Relaxed surfaces of CaSnN2 (Pna21)

Miller indices refer to the conventional cell with roughly a = 6.2 Å, b = 7.5 Å, c = 5.7 Å. A slab's termination, or an adsorbate's site, needn't be the most stable one. Unless it was free, the lattice is the bulk crystal's, which may come from another functional.

A (010) slab (8 Ca, 16 N and 8 Sn atoms), relaxed in r2SCAN:
32
Lattice="5.6031 0 0 0 6.1077 0 0 0 28.8544" pbc="T T F"
N 5.046 5.544 7.543
Ca 2.733 5.65 7.569
N 2.062 3.433 7.91
Sn 0.064 3.736 7.98
N 4.844 2.701 9.51
Ca 5.508 0.499 9.566
Sn 2.78 2.595 9.638
N 2.336 0.558 9.715
N 2.307 3.618 11.392
Sn 2.793 5.647 11.482
Ca 5.495 3.529 11.609
N 4.854 5.779 11.686
N 2.053 0.262 13.263
Sn 5.594 0.386 13.46
Ca 2.698 2.511 13.47
N 5.107 2.401 13.659
N 5.107 5.455 15.195
Sn 5.594 3.44 15.394
Ca 2.698 5.565 15.384
N 2.053 3.316 15.591
Ca 5.495 0.476 17.246
N 4.854 2.726 17.168
Sn 2.793 2.593 17.373
N 2.307 0.565 17.462
N 2.336 3.612 19.139
Sn 2.78 5.649 19.216
Ca 5.508 3.553 19.288
N 4.844 5.755 19.345
N 2.062 0.379 20.945
Sn 0.064 0.683 20.874
N 5.046 2.491 21.312
Ca 2.733 2.597 21.286
